Relaxed structures: P63/mmc Sr(0001) on Cmcm Y3Ge4(001)

8 cells of Sr(0001) on 6 of Y3Ge4(001), with [1-540] along [1-10]; the film is strained by +2.6% and −0.2% in the plane and −0.4% along its normal. The learned potential PET-MAD placed the film on the substrate, for up to three pairs of terminations. DFT then relaxed up to 6 Å on each side of the interface, with the rest of the substrate held and the rest of the film rigid, and the same atoms of each slab alone.

The interface (Ge48Sr32Y36), relaxed in r2SCAN+rVV10:
116
Lattice="-4.0664 10.6334 0 -10.166 -5.3167 0 0 0 38.4" pbc="T T F"
Y -8.131 -3.504 6.642
Ge -10.169 -1.364 6.648
Ge -6.103 -1.364 6.648
Y -10.164 1.813 6.642
Y -6.098 1.813 6.642
Y -2.031 1.813 6.642
Ge -12.202 3.953 6.648
Ge -8.136 3.953 6.648
Ge -4.069 3.953 6.648
Y -8.131 7.129 6.642
Y -4.065 7.129 6.642
Ge -6.103 9.269 6.648
Ge -10.164 -2.96 8.673
Ge -6.097 -2.96 8.673
Y -8.133 -0.568 8.702
Y -4.066 -0.568 8.702
Ge -12.197 2.357 8.673
Ge -8.131 2.357 8.673
Ge -4.064 2.357 8.673
Y -10.166 4.749 8.702
Y -6.099 4.749 8.702
Y -2.033 4.748 8.702
Ge -6.098 7.674 8.673
Y -4.066 10.065 8.702
Ge -10.167 -1.295 10.731
Ge -6.1 -1.295 10.731
Ge -12.2 4.021 10.731
Ge -8.134 4.021 10.731
Ge -4.067 4.021 10.731
Ge -6.1 9.338 10.731
Y -8.132 -3.54 10.879
Y -10.165 1.777 10.879
Y -6.099 1.777 10.879
Y -2.033 1.777 10.879
Y -8.132 7.093 10.879
Y -4.066 7.093 10.879
Ge -8.133 0 12.262
Ge -4.066 0 12.262
Ge 0 0 12.262
Ge -10.166 5.317 12.262
Ge -6.1 5.317 12.262
Ge -2.033 5.317 12.262
Y -10.166 -1.802 13.635
Y -6.1 -1.802 13.635
Y -12.199 3.515 13.635
Y -8.133 3.515 13.635
Y -4.066 3.515 13.635
Y -6.1 8.832 13.635
Ge -8.133 -4.041 13.81
Ge -10.166 1.276 13.81
Ge -6.1 1.276 13.81
Ge -2.033 1.276 13.81
Ge -8.133 6.592 13.81
Ge -4.066 6.592 13.81
Y -10.195 -4.835 15.831
Ge -8.133 -2.415 15.805
Y -12.193 0.472 15.751
Y -8.11 0.473 15.78
Y -4.061 0.479 15.825
Ge -10.168 2.907 15.787
Ge -6.081 2.911 15.775
Ge -2.007 2.908 15.787
Y -10.192 5.787 15.789
Y -6.108 5.789 15.765
Ge -8.153 8.214 15.827
Ge -4.098 8.224 15.811
Ge -10.164 1.289 17.795
Y -3.987 3.555 17.849
Ge -8.171 6.53 17.848
Ge -4.08 6.574 17.811
Ge -8.178 -4.097 17.941
Y -10.132 -1.786 17.889
Y -6.138 -1.829 17.94
Ge -6.072 1.309 17.897
Y -12.233 3.502 17.904
Y -8.096 3.517 17.86
Ge -2.102 1.262 18.035
Y -6.168 8.801 17.979
Ge -12.152 0.332 19.065
Ge -8.174 0.363 19.081
Ge -10.197 5.361 19.111
Ge -6.065 5.495 19.084
Ge -0.108 0.094 19.155
Ge -4.269 0.097 19.261
Sr -10.035 2.325 20.971
Sr -5.71 2.844 20.971
Sr -4.033 7.087 21.064
Sr -8.151 6.629 21.16
Sr -11.397 -1.598 21.367
Sr -12.293 6.037 21.368
Sr -2.276 -0.042 21.548
Sr -6.767 -0.757 21.569
Sr -7.781 3.927 24.708
Sr -9.277 -0.002 24.838
Sr -12.105 3.298 24.776
Sr -3.47 4.617 24.78
Sr -6.407 -3.306 24.948
Sr -4.88 0.711 24.93
Sr -6.212 7.967 24.88
Sr -0.537 1.379 24.98
Sr -11.262 -1.486 28.386
Sr -6.941 -0.821 28.386
Sr -2.621 -0.157 28.386
Sr -9.737 2.502 28.386
Sr -5.417 3.166 28.386
Sr -12.533 5.825 28.386
Sr -8.212 6.489 28.386
Sr -3.892 7.154 28.386
Sr -6.462 -3.301 31.814
Sr -9.258 0.022 31.814
Sr -4.937 0.686 31.814
Sr -0.617 1.351 31.814
Sr -12.054 3.345 31.814
Sr -7.733 4.009 31.814
Sr -3.413 4.674 31.814
Sr -6.208 7.997 31.814

The strained slab of P63/mmc Sr(0001) alone (Sr32), relaxed in r2SCAN+rVV10:
32
Lattice="-4.0664 10.6334 0 -10.166 -5.3167 0 0 0 24" pbc="T T F"
Sr -11.225 -1.492 6.821
Sr -6.905 -0.829 6.821
Sr -2.584 -0.164 6.823
Sr -9.701 2.493 6.824
Sr -5.381 3.16 6.823
Sr -12.496 5.817 6.821
Sr -8.175 6.48 6.821
Sr -3.856 7.149 6.819
Sr -6.444 -3.319 10.252
Sr -9.239 0.004 10.252
Sr -4.921 0.67 10.254
Sr -0.6 1.334 10.253
Sr -12.036 3.327 10.253
Sr -7.715 3.993 10.253
Sr -3.393 4.657 10.252
Sr -6.189 7.981 10.251
Sr -11.289 -1.465 13.752
Sr -6.969 -0.801 13.752
Sr -2.648 -0.136 13.752
Sr -9.764 2.522 13.752
Sr -5.444 3.187 13.752
Sr -12.56 5.845 13.752
Sr -8.239 6.51 13.752
Sr -3.919 7.174 13.752
Sr -6.49 -3.281 17.181
Sr -9.285 0.042 17.181
Sr -4.965 0.707 17.181
Sr -0.644 1.371 17.181
Sr -12.081 3.365 17.181
Sr -7.76 4.03 17.181
Sr -3.44 4.694 17.181
Sr -6.236 8.017 17.181

The interface (Ge48Sr32Y36), relaxed in r2SCAN+rVV10:
116
Lattice="-4.0664 10.6334 0 -10.166 -5.3167 0 0 0 40.32" pbc="T T F"
Ge -10.165 -2.832 7.436
Ge -6.098 -2.832 7.436
Ge -12.198 2.484 7.436
Ge -8.132 2.484 7.436
Ge -4.065 2.484 7.436
Ge -6.098 7.801 7.436
Y -8.133 -0.603 7.502
Y -4.066 -0.603 7.502
Y -10.166 4.714 7.502
Y -6.099 4.714 7.502
Y -2.033 4.714 7.502
Y -4.066 10.031 7.502
Ge -10.168 -1.331 9.489
Ge -6.101 -1.331 9.489
Ge -12.201 3.986 9.489
Ge -8.134 3.986 9.489
Ge -4.068 3.986 9.489
Ge -6.101 9.303 9.489
Y -8.132 -3.574 9.658
Y -10.165 1.742 9.658
Y -6.099 1.742 9.658
Y -2.033 1.742 9.658
Y -8.132 7.059 9.658
Y -4.066 7.059 9.658
Ge -8.133 -0.043 11.009
Ge -4.066 -0.043 11.009
Ge -10.166 5.274 11.009
Ge -6.1 5.274 11.009
Ge -2.033 5.274 11.009
Ge -4.066 10.59 11.009
Y -10.166 -1.802 12.421
Y -6.1 -1.802 12.421
Y -12.199 3.515 12.421
Y -8.133 3.515 12.421
Y -4.066 3.515 12.421
Y -6.1 8.832 12.421
Ge -8.133 -4.041 12.595
Ge -10.166 1.276 12.595
Ge -6.1 1.276 12.595
Ge -2.033 1.276 12.595
Ge -8.133 6.592 12.595
Ge -4.066 6.592 12.595
Y -10.166 -4.832 14.6
Ge -8.133 -2.416 14.6
Y -12.199 0.484 14.6
Y -8.133 0.485 14.6
Y -4.066 0.485 14.6
Ge -10.166 2.901 14.6
Ge -6.1 2.901 14.6
Ge -2.033 2.901 14.6
Y -10.166 5.801 14.6
Y -6.1 5.801 14.6
Ge -8.133 8.218 14.6
Ge -4.066 8.218 14.6
Ge -8.138 -4.055 16.504
Ge -10.173 1.255 16.517
Ge -6.112 1.259 16.498
Ge -2.042 1.263 16.49
Ge -8.13 6.574 16.537
Ge -4.067 6.574 16.534
Y -10.164 -1.83 16.841
Y -6.083 -1.817 16.837
Y -4.083 3.486 16.846
Y -6.085 8.819 16.842
Y -12.196 3.492 16.854
Y -8.148 3.486 16.86
Ge -8.138 -0.731 18.803
Ge -4.041 -0.681 18.77
Ge -2.061 4.559 18.821
Ge -4.031 9.993 18.766
Ge -10.171 4.574 18.941
Ge -6.124 4.554 18.874
Y -7.994 -3.845 19.269
Y -10.23 1.388 19.319
Y -6.139 1.417 19.281
Y -2.005 1.459 19.252
Y -8.052 6.755 19.348
Y -4.079 6.717 19.351
Ge -10.119 -1.823 20.137
Ge -6.016 -1.701 20.132
Ge -4.081 3.444 20.11
Ge -8.199 3.457 20.118
Ge -12.329 3.576 20.145
Ge -6.073 8.981 20.104
Sr -9.838 -4.591 22.143
Sr -3.935 0.164 22.113
Sr -8.124 -0.353 22.199
Sr -2.067 4.539 22.284
Sr -6.216 3.969 22.425
Sr -10.446 3.295 22.543
Sr -9.538 7.109 22.711
Sr -4.989 7.82 22.796
Sr -1.762 1.848 25.828
Sr -6.077 1.205 25.87
Sr -7.666 -2.742 26.011
Sr -10.362 0.602 25.979
Sr -13.062 3.959 26.044
Sr -8.735 4.616 26.102
Sr -4.455 5.235 26.092
Sr -7.335 8.58 26.077
Sr -9.566 -4.231 29.524
Sr -8.041 -0.243 29.524
Sr -3.721 0.421 29.524
Sr -10.837 3.08 29.524
Sr -6.516 3.745 29.524
Sr -2.196 4.409 29.524
Sr -9.312 7.067 29.524
Sr -4.992 7.732 29.524
Sr -7.562 -2.723 32.953
Sr -10.358 0.6 32.953
Sr -6.037 1.264 32.953
Sr -1.717 1.929 32.953
Sr -13.154 3.923 32.953
Sr -8.833 4.587 32.953
Sr -4.513 5.252 32.953
Sr -7.308 8.575 32.953

The interface (Ge48Sr32Y36), relaxed in r2SCAN+rVV10:
116
Lattice="-4.0664 10.6334 0 -10.166 -5.3167 0 0 0 40.32" pbc="T T F"
Ge -8.132 -0.581 7.386
Ge -4.065 -0.58 7.386
Ge -10.165 4.736 7.386
Ge -6.098 4.736 7.386
Ge -2.032 4.736 7.386
Ge -4.065 10.053 7.386
Y -8.132 -3.563 8.488
Y -10.165 1.754 8.488
Y -6.099 1.754 8.488
Y -2.033 1.754 8.488
Y -8.132 7.071 8.488
Y -4.066 7.071 8.488
Ge -10.171 -1.264 8.726
Ge -6.104 -1.264 8.726
Ge -12.204 4.052 8.726
Ge -8.137 4.052 8.726
Ge -4.071 4.052 8.726
Ge -6.104 9.369 8.726
Ge -10.163 -2.95 10.648
Ge -6.097 -2.95 10.648
Ge -12.196 2.366 10.648
Ge -8.13 2.366 10.648
Ge -4.063 2.366 10.648
Ge -6.097 7.683 10.648
Y -8.134 -0.5 10.746
Y -4.068 -0.5 10.746
Y -10.167 4.817 10.746
Y -6.101 4.817 10.746
Y -2.034 4.817 10.746
Y -4.068 10.134 10.746
Ge -10.166 -1.276 12.7
Ge -6.1 -1.276 12.7
Ge -12.199 4.041 12.7
Ge -8.133 4.041 12.7
Ge -4.066 4.041 12.7
Ge -6.1 9.358 12.7
Y -8.133 -3.515 12.874
Y -10.166 1.802 12.874
Y -6.1 1.802 12.874
Y -2.033 1.802 12.874
Y -8.133 7.119 12.874
Y -4.066 7.119 12.874
Ge -8.133 0 14.247
Ge -4.066 0 14.247
Ge 0 0 14.247
Ge -10.166 5.317 14.247
Ge -6.1 5.317 14.247
Ge -2.033 5.317 14.247
Y -10.141 -1.823 15.603
Y -6.119 -1.823 15.613
Y -12.194 3.484 15.617
Y -8.134 3.499 15.614
Y -4.04 3.48 15.611
Y -6.117 8.79 15.622
Ge -8.138 -4.074 15.783
Ge -6.092 1.25 15.753
Ge -2.008 1.23 15.771
Ge -10.153 1.254 15.765
Ge -8.18 6.566 15.8
Ge -4.063 6.564 15.775
Ge -8.155 -2.364 17.73
Y -10.123 -4.814 17.837
Y -12.156 0.501 17.779
Y -8.1 0.521 17.799
Y -4.064 0.493 17.785
Ge -10.151 2.914 17.787
Ge -6.064 2.917 17.756
Ge -1.974 2.871 17.783
Y -6.117 5.839 17.779
Ge -8.221 8.201 17.835
Ge -4.079 8.211 17.798
Y -10.235 5.842 17.873
Y -4.019 3.563 19.635
Y -12.175 3.439 19.736
Y -8.082 3.532 19.678
Y -6.168 8.778 19.706
Y -10.142 -1.878 19.786
Y -6.274 -1.844 19.791
Ge -10.063 1.212 19.894
Ge -2.054 1.183 19.896
Ge -5.996 1.273 19.878
Ge -4.04 6.572 19.871
Ge -8.197 6.555 20.035
Ge -12.327 6.307 20.265
Sr -12.053 0.66 22.285
Sr -7.91 1.226 22.344
Sr -10.177 5.154 22.334
Sr -5.955 5.72 22.251
Sr -4.316 10.174 22.336
Sr -3.749 1.773 22.465
Sr -4.421 -1.98 22.894
Sr -8.659 -2.541 23.002
Sr -12.291 3.414 25.843
Sr -7.95 4.053 25.856
Sr -3.701 4.624 25.964
Sr -9.605 0.067 26.127
Sr -5.335 0.614 26.112
Sr -0.979 1.368 26.094
Sr -6.317 8.016 26.094
Sr -6.64 -3.354 26.256
Sr -9.041 -2.469 29.551
Sr -4.72 -1.804 29.551
Sr -11.837 0.854 29.551
Sr -7.516 1.519 29.551
Sr -3.196 2.183 29.551
Sr -10.312 4.842 29.551
Sr -5.991 5.506 29.551
Sr -4.466 9.494 29.551
Sr -6.724 -3.312 32.98
Sr -9.52 0.011 32.98
Sr -5.2 0.676 32.98
Sr -0.879 1.34 32.98
Sr -12.316 3.334 32.98
Sr -7.995 3.999 32.98
Sr -3.675 4.663 32.98
Sr -6.47 7.986 32.98
